Relaxed structures from a DFT study of Sn on Si's site at the Lomer edge dislocation in Si (Fd-3m)

They can include metastable forms and reference structures, such as a clean host or a free molecule. Learned potentials proposed many of the starting structures, and made any amorphous part.

The defect in the dipole's cell (Si559Sn, charge -2), relaxed in r2SCAN:
560
Lattice="19.118 -19.3038 -1.9265 19.1181 19.3038 1.9234 0 0 15.3992" pbc="T T T"
Si 19.205 -17.248 0
Si 21.222 -15.868 -0.002
Si 17.401 -15.832 0.003
Si 15.896 -11.68 -0.001
Si 19.635 -11.738 -0.002
Si 23.476 -11.737 -0.004
Si 12.127 -11.555 -0.001
Si 25.455 -10.373 -0.004
Si 10.193 -10.292 0
Si 14.052 -10.293 -0.001
Si 17.787 -10.319 -0.002
Si 21.56 -10.347 -0.005
Si 8.278 -6.472 0
Si 12.123 -6.47 0
Si 15.836 -6.306 -0.001
Si 19.539 -6.197 -0.004
Si 23.398 -6.172 -0.005
Si 27.333 -6.065 0.016
Si 31.283 -6.062 0.019
Si 10.2 -5.238 0
Si 6.495 -5.023 0
Si 13.906 -5.02 0
Si 17.59 -4.813 -0.004
Si 21.4 -4.804 -0.005
Si 25.285 -4.74 -0.003
Si 33.336 -4.738 0.002
Si 9.014 -1.244 0
Si 11.396 -1.24 0.002
Si 5.419 -0.765 0.001
Si 14.989 -0.764 -0.001
Si 1.55 -0.708 0.001
Si 18.843 -0.713 -0.001
Si 22.698 -0.676 -0.002
Si 35.916 -0.663 0
Si 26.598 -0.51 0.023
Si 32.009 -0.504 0.024
Si 29.308 -4.658 0.113
Si 18.851 -18.593 1.923
Si 17.587 -14.479 1.927
Si 21.401 -14.497 1.923
Si 19.539 -13.104 1.924
Si 23.403 -13.139 1.921
Si 15.826 -12.994 1.924
Si 10.197 -9.01 1.924
Si 14.055 -9.007 1.924
Si 17.789 -8.983 1.923
Si 21.559 -8.957 1.92
Si 25.445 -8.947 1.928
Si 29.311 -8.932 1.925
Si 8.264 -7.747 1.925
Si 12.13 -7.746 1.925
Si 15.9 -7.62 1.924
Si 19.636 -7.564 1.921
Si 23.476 -7.572 1.921
Si 27.367 -7.503 1.933
Si 10.203 -3.991 1.925
Si 6.59 -3.721 1.925
Si 13.818 -3.717 1.925
Si 17.4 -3.457 1.921
Si 21.215 -3.436 1.92
Si 25.151 -3.344 1.921
Si 33.465 -3.34 1.926
Si 8.513 -2.477 1.924
Si 11.893 -2.476 1.926
Si 4.991 -2.099 1.925
Si 15.419 -2.097 1.924
Si 19.211 -2.054 1.923
Si 23.057 -2.025 1.922
Si 35.572 -2.018 1.923
Si 27.042 -1.895 1.92
Si 31.571 -1.894 1.922
Si 7.949 1.895 1.925
Si 12.451 1.897 1.926
Si 3.946 2.022 1.925
Si 16.439 2.029 1.927
Si 20.287 2.058 1.925
Si 24.071 2.113 1.935
Si 34.536 2.116 1.933
Si 27.617 2.479 1.92
Si 30.994 2.48 1.922
Si 10.204 3.11 1.926
Si 6.053 3.341 1.923
Si 14.345 3.345 1.929
Si 18.283 3.437 1.928
Si 22.093 3.469 1.93
Si 25.689 3.718 1.922
Si 32.92 3.722 1.923
Si 29.305 3.995 1.924
Si 8.261 7.481 1.924
Si 12.128 7.482 1.926
Si 16.029 7.571 1.927
Si 19.868 7.567 1.927
Si 23.607 7.621 1.924
Si 27.378 7.747 1.923
Si 10.197 8.924 1.926
Si 14.055 8.933 1.927
Si 17.947 8.959 1.927
Si 21.718 8.984 1.925
Si 25.452 9.009 1.924
Si 23.684 12.994 1.924
Si 16.108 13.137 1.927
Si 19.977 13.108 1.926
Si 18.113 14.498 1.925
Si 21.93 14.487 1.924
Si 29.303 -3.118 1.953
Si 19.201 -17.249 3.848
Si 21.219 -15.869 3.846
Si 17.392 -15.841 3.847
Si 15.895 -11.68 3.849
Si 19.636 -11.736 3.847
Si 23.474 -11.74 3.848
Si 12.127 -11.554 3.849
Si 10.193 -10.291 3.849
Si 14.052 -10.292 3.849
Si 17.787 -10.32 3.848
Si 21.56 -10.347 3.846
Si 12.123 -6.469 3.849
Si 15.837 -6.306 3.849
Si 19.541 -6.197 3.845
Si 23.399 -6.172 3.844
Si 27.346 -6.042 3.847
Si 31.27 -6.038 3.85
Si 6.494 -5.023 3.85
Si 17.592 -4.813 3.846
Si 21.403 -4.805 3.845
Si 25.289 -4.743 3.845
Si 33.333 -4.74 3.85
Si 9.013 -1.244 3.849
Si 14.992 -0.764 3.849
Si 18.849 -0.714 3.848
Si 22.71 -0.679 3.846
Si 35.905 -0.665 3.848
Si 26.648 -0.548 3.846
Si 31.959 -0.542 3.847
Si 7.553 0.544 3.849
Si 3.609 0.667 3.849
Si 20.652 0.716 3.85
Si 24.509 0.767 3.85
Si 34.098 0.77 3.847
Si 28.111 1.239 3.844
Si 30.495 1.243 3.846
Si 6.178 4.739 3.849
Si 25.601 5.021 3.847
Si 33.014 5.024 3.848
Si 29.308 5.24 3.849
Si 8.24 6.035 3.849
Si 23.67 6.307 3.849
Si 27.385 6.472 3.848
Si 31.231 6.474 3.848
Si 21.722 10.32 3.85
Si 25.457 10.294 3.848
Si 23.613 11.681 3.849
Si 22.121 15.844 3.85
Si 20.312 17.251 3.849
Si 25.451 -10.379 3.85
Si 8.278 -6.471 3.85
Si 10.2 -5.238 3.85
Si 13.907 -5.019 3.85
Si 29.308 -4.573 3.865
Si 11.397 -1.24 3.851
Si 5.417 -0.766 3.85
Si 1.544 -0.709 3.85
Si 12.855 0.55 3.851
Si 16.792 0.681 3.852
Si 10.199 4.572 3.85
Si 14.215 4.741 3.853
Si 18.101 4.805 3.852
Si 21.91 4.82 3.854
Si 12.159 6.039 3.852
Si 16.105 6.171 3.853
Si 19.961 6.201 3.853
Si 17.95 10.349 3.852
Si 14.06 10.358 3.859
Si 16.033 11.734 3.853
Si 19.877 11.74 3.851
Si 12.141 11.802 3.862
Si 18.294 15.869 3.85
Si 18.851 -18.593 5.773
Si 17.586 -14.48 5.769
Si 21.398 -14.5 5.772
Si 19.538 -13.105 5.77
Si 23.4 -13.143 5.771
Si 15.826 -12.994 5.773
Si 10.197 -9.01 5.774
Si 14.055 -9.007 5.774
Si 17.789 -8.983 5.773
Si 21.559 -8.957 5.77
Si 25.451 -8.938 5.77
Si 29.31 -8.928 5.772
Si 8.263 -7.747 5.775
Si 12.13 -7.745 5.774
Si 15.9 -7.62 5.774
Si 19.637 -7.564 5.77
Si 23.478 -7.572 5.77
Si 27.377 -7.486 5.771
Si 10.203 -3.991 5.775
Si 6.59 -3.72 5.775
Si 13.818 -3.717 5.775
Si 17.402 -3.457 5.771
Si 21.219 -3.436 5.769
Si 25.158 -3.344 5.768
Si 33.459 -3.34 5.774
Si 29.304 -3.109 5.771
Si 8.513 -2.477 5.774
Si 11.893 -2.476 5.776
Si 4.99 -2.099 5.775
Si 15.42 -2.097 5.774
Si 19.213 -2.055 5.773
Si 23.063 -2.027 5.771
Si 35.567 -2.02 5.772
Si 27.052 -1.896 5.771
Si 31.562 -1.893 5.772
Si 7.949 1.894 5.774
Si 12.452 1.896 5.775
Si 3.944 2.021 5.774
Si 16.441 2.028 5.776
Si 20.291 2.056 5.774
Si 24.085 2.1 5.773
Si 34.521 2.103 5.771
Si 27.615 2.475 5.77
Si 30.995 2.476 5.772
Si 10.204 3.109 5.775
Si 6.052 3.34 5.773
Si 14.347 3.343 5.778
Si 18.286 3.436 5.777
Si 22.102 3.46 5.776
Si 25.69 3.717 5.772
Si 32.919 3.721 5.772
Si 29.305 3.991 5.772
Si 8.261 7.479 5.775
Si 12.128 7.481 5.777
Si 16.033 7.567 5.78
Si 19.868 7.568 5.777
Si 23.608 7.622 5.773
Si 27.378 7.748 5.773
Si 10.197 8.922 5.777
Si 14.059 8.926 5.781
Si 17.947 8.959 5.777
Si 21.718 8.983 5.774
Si 25.452 9.009 5.773
Si 23.683 12.995 5.774
Si 16.107 13.138 5.777
Si 19.975 13.109 5.775
Si 18.11 14.498 5.775
Si 21.928 14.487 5.774
Si 19.204 -17.248 7.697
Si 21.221 -15.869 7.697
Si 17.401 -15.832 7.693
Si 15.896 -11.68 7.698
Si 19.634 -11.739 7.696
Si 23.473 -11.741 7.693
Si 12.126 -11.555 7.698
Si 25.451 -10.379 7.691
Si 10.193 -10.292 7.699
Si 14.051 -10.293 7.698
Si 17.787 -10.32 7.697
Si 21.559 -10.348 7.694
Si 8.278 -6.471 7.7
Si 12.123 -6.469 7.699
Si 15.837 -6.305 7.699
Si 19.541 -6.197 7.695
Si 23.399 -6.172 7.693
Si 27.346 -6.042 7.693
Si 31.27 -6.038 7.696
Si 10.2 -5.238 7.7
Si 6.494 -5.023 7.699
Si 13.907 -5.019 7.7
Si 17.592 -4.813 7.696
Si 21.403 -4.805 7.695
Si 25.289 -4.742 7.693
Si 33.333 -4.74 7.697
Si 29.308 -4.573 7.679
Si 9.013 -1.244 7.699
Si 11.397 -1.24 7.701
Si 5.417 -0.766 7.7
Si 14.992 -0.764 7.698
Si 1.544 -0.709 7.7
Si 18.85 -0.714 7.697
Si 22.71 -0.679 7.694
Si 35.905 -0.665 7.696
Si 26.648 -0.548 7.696
Si 31.959 -0.542 7.697
Si 7.553 0.544 7.699
Si 12.855 0.55 7.701
Si 3.609 0.667 7.699
Si 16.792 0.681 7.702
Si 20.652 0.716 7.699
Si 24.509 0.767 7.698
Si 34.098 0.77 7.696
Si 28.11 1.24 7.696
Si 30.495 1.244 7.699
Si 10.199 4.571 7.7
Si 6.177 4.737 7.698
Si 14.216 4.74 7.702
Si 18.103 4.803 7.702
Si 21.91 4.82 7.697
Si 25.602 5.021 7.696
Si 33.014 5.024 7.697
Si 29.308 5.24 7.695
Si 8.24 6.033 7.699
Si 12.159 6.037 7.702
Si 16.108 6.166 7.703
Si 19.962 6.2 7.7
Si 23.671 6.306 7.698
Si 27.385 6.471 7.697
Si 31.23 6.473 7.696
Si 17.949 10.349 7.702
Si 21.721 10.32 7.699
Si 25.456 10.294 7.698
Si 14.054 10.367 7.701
Si 16.032 11.735 7.701
Si 19.875 11.741 7.7
Si 23.612 11.681 7.698
Si 12.131 11.819 7.7
Si 22.12 15.844 7.699
Si 18.291 15.869 7.7
Si 20.31 17.251 7.698
Si 18.858 -18.592 9.623
Si 17.585 -14.481 9.622
Si 21.401 -14.497 9.622
Si 19.538 -13.105 9.621
Si 23.403 -13.139 9.621
Si 15.826 -12.993 9.623
Si 10.197 -9.011 9.624
Si 14.055 -9.008 9.623
Si 17.789 -8.983 9.622
Si 21.558 -8.958 9.619
Si 25.445 -8.947 9.612
Si 29.31 -8.932 9.619
Si 8.264 -7.747 9.624
Si 12.13 -7.746 9.624
Si 15.899 -7.62 9.623
Si 19.636 -7.564 9.619
Si 23.476 -7.573 9.618
Si 27.367 -7.503 9.608
Si 10.203 -3.991 9.625
Si 6.59 -3.72 9.624
Si 13.818 -3.717 9.625
Si 17.4 -3.457 9.62
Si 21.215 -3.436 9.618
Si 25.151 -3.344 9.616
Si 33.465 -3.34 9.621
Si 29.303 -3.117 9.59
Si 8.513 -2.477 9.624
Si 11.893 -2.476 9.626
Si 4.991 -2.099 9.625
Si 15.419 -2.097 9.623
Si 19.211 -2.054 9.623
Si 23.058 -2.025 9.62
Si 35.572 -2.018 9.621
Si 27.042 -1.895 9.622
Si 31.571 -1.894 9.623
Si 7.949 1.894 9.624
Si 12.452 1.896 9.626
Si 3.946 2.021 9.624
Si 16.439 2.028 9.626
Si 20.288 2.058 9.622
Si 24.071 2.113 9.611
Si 34.536 2.116 9.61
Si 27.617 2.479 9.621
Si 30.993 2.48 9.623
Si 10.204 3.109 9.625
Si 6.053 3.34 9.623
Si 14.346 3.344 9.629
Si 18.284 3.436 9.628
Si 22.093 3.469 9.622
Si 25.689 3.718 9.621
Si 32.92 3.721 9.622
Si 29.305 3.995 9.62
Si 8.261 7.479 9.622
Si 12.128 7.481 9.624
Si 16.032 7.567 9.625
Si 19.869 7.566 9.626
Si 23.608 7.621 9.623
Si 27.378 7.747 9.622
Si 10.197 8.922 9.622
Si 14.059 8.926 9.622
Si 17.948 8.958 9.626
Si 21.718 8.983 9.624
Si 25.453 9.008 9.623
Si 23.683 12.995 9.623
Si 16.107 13.138 9.625
Si 19.975 13.109 9.625
Si 18.11 14.498 9.624
Si 21.928 14.487 9.624
Si 29.308 -4.658 11.431
Si 19.205 -17.247 11.548
Si 21.222 -15.867 11.547
Si 17.398 -15.836 11.547
Si 15.896 -11.68 11.548
Si 19.635 -11.738 11.547
Si 23.476 -11.737 11.546
Si 12.127 -11.555 11.548
Si 25.455 -10.373 11.545
Si 10.193 -10.292 11.549
Si 14.052 -10.293 11.548
Si 17.787 -10.319 11.547
Si 21.56 -10.347 11.545
Si 8.278 -6.472 11.549
Si 12.123 -6.47 11.549
Si 15.836 -6.306 11.548
Si 19.539 -6.198 11.544
Si 23.398 -6.172 11.542
Si 27.333 -6.065 11.524
Si 31.283 -6.061 11.527
Si 10.2 -5.238 11.55
Si 6.495 -5.023 11.549
Si 13.906 -5.02 11.549
Si 17.59 -4.813 11.546
Si 21.4 -4.804 11.544
Si 25.285 -4.74 11.541
Si 33.336 -4.738 11.545
Si 9.014 -1.244 11.549
Si 5.419 -0.766 11.55
Si 14.989 -0.764 11.548
Si 1.549 -0.708 11.549
Si 18.843 -0.713 11.546
Si 22.698 -0.676 11.542
Si 35.916 -0.663 11.545
Si 26.596 -0.509 11.519
Si 32.009 -0.504 11.521
Si 7.555 0.544 11.549
Si 3.612 0.668 11.549
Si 20.645 0.718 11.548
Si 24.481 0.79 11.534
Si 34.125 0.792 11.532
Si 28.108 1.239 11.545
Si 30.498 1.243 11.547
Si 10.199 4.572 11.55
Si 6.178 4.739 11.548
Si 21.91 4.82 11.55
Si 25.6 5.021 11.546
Si 33.015 5.024 11.547
Si 29.308 5.24 11.546
Si 8.24 6.035 11.548
Si 23.67 6.307 11.548
Si 27.384 6.471 11.547
Si 31.23 6.473 11.546
Si 21.722 10.32 11.548
Si 25.457 10.294 11.548
Si 14.06 10.358 11.543
Si 16.033 11.734 11.549
Si 19.877 11.74 11.549
Si 23.613 11.681 11.548
Si 12.141 11.803 11.537
Si 22.121 15.844 11.549
Si 18.294 15.869 11.549
Si 20.312 17.251 11.548
Si 11.396 -1.24 11.551
Si 12.854 0.551 11.551
Si 16.788 0.682 11.552
Si 14.215 4.741 11.552
Si 18.1 4.805 11.552
Si 12.159 6.039 11.551
Si 16.105 6.171 11.553
Si 19.961 6.201 11.552
Si 17.951 10.349 11.551
Si 18.858 -18.591 13.474
Si 17.585 -14.481 13.473
Si 21.401 -14.497 13.472
Si 19.538 -13.105 13.472
Si 23.403 -13.138 13.471
Si 15.826 -12.993 13.473
Si 10.197 -9.011 13.474
Si 14.055 -9.008 13.473
Si 17.789 -8.983 13.472
Si 21.56 -8.956 13.469
Si 25.453 -8.936 13.47
Si 29.31 -8.93 13.472
Si 8.263 -7.747 13.474
Si 12.13 -7.746 13.474
Si 15.9 -7.62 13.473
Si 19.637 -7.564 13.47
Si 23.478 -7.57 13.469
Si 27.38 -7.486 13.471
Si 10.204 -3.991 13.475
Si 6.593 -3.721 13.474
Si 13.815 -3.717 13.475
Si 17.392 -3.458 13.47
Si 21.194 -3.437 13.469
Si 25.103 -3.346 13.468
Si 33.513 -3.342 13.474
Sn 29.303 -3.032 13.471
Si 8.515 -2.478 13.474
Si 11.892 -2.476 13.476
Si 4.996 -2.099 13.475
Si 15.414 -2.097 13.473
Si 19.198 -2.053 13.473
Si 23.028 -2.025 13.47
Si 35.6 -2.019 13.472
Si 26.888 -1.802 13.47
Si 31.725 -1.801 13.472
Si 7.949 1.895 13.474
Si 12.451 1.897 13.475
Si 3.946 2.022 13.474
Si 16.438 2.029 13.476
Si 20.287 2.058 13.473
Si 24.075 2.109 13.472
Si 34.53 2.112 13.471
Si 27.616 2.478 13.47
Si 30.994 2.479 13.472
Si 10.204 3.11 13.475
Si 6.053 3.341 13.473
Si 14.345 3.345 13.478
Si 18.283 3.437 13.478
Si 22.096 3.466 13.476
Si 25.688 3.718 13.471
Si 32.919 3.722 13.472
Si 29.305 3.993 13.471
Si 8.261 7.481 13.473
Si 12.128 7.482 13.475
Si 16.029 7.571 13.478
Si 19.868 7.567 13.476
Si 23.607 7.622 13.473
Si 27.377 7.747 13.472
Si 10.197 8.924 13.473
Si 14.055 8.933 13.476
Si 17.947 8.959 13.477
Si 21.717 8.984 13.474
Si 25.452 9.009 13.473
Si 23.684 12.994 13.473
Si 16.108 13.137 13.475
Si 19.976 13.108 13.474
Si 18.113 14.498 13.474
Si 21.93 14.487 13.474
Si 7.555 0.544 15.399
Si 12.854 0.551 15.401
Si 3.612 0.669 15.399
Si 16.788 0.682 15.402
Si 20.644 0.718 15.4
Si 24.482 0.789 15.412
Si 34.125 0.792 15.411
Si 28.108 1.239 15.395
Si 30.497 1.243 15.397
Si 10.199 4.573 15.4
Si 6.178 4.739 15.398
Si 14.215 4.742 15.402
Si 18.1 4.805 15.402
Si 21.91 4.82 15.401
Si 25.6 5.021 15.397
Si 33.015 5.024 15.397
Si 29.308 5.24 15.397
Si 8.24 6.036 15.399
Si 12.158 6.04 15.401
Si 16.105 6.171 15.403
Si 19.961 6.201 15.402
Si 23.67 6.307 15.398
Si 27.384 6.471 15.397
Si 31.231 6.473 15.397
Si 17.949 10.35 15.402
Si 21.721 10.32 15.399
Si 25.456 10.294 15.398
Si 14.052 10.369 15.401
Si 16.031 11.736 15.401
Si 19.875 11.741 15.4
Si 23.612 11.681 15.398
Si 12.127 11.819 15.4
Si 22.129 15.843 15.399
Si 18.315 15.868 15.399
Si 20.324 17.252 15.398
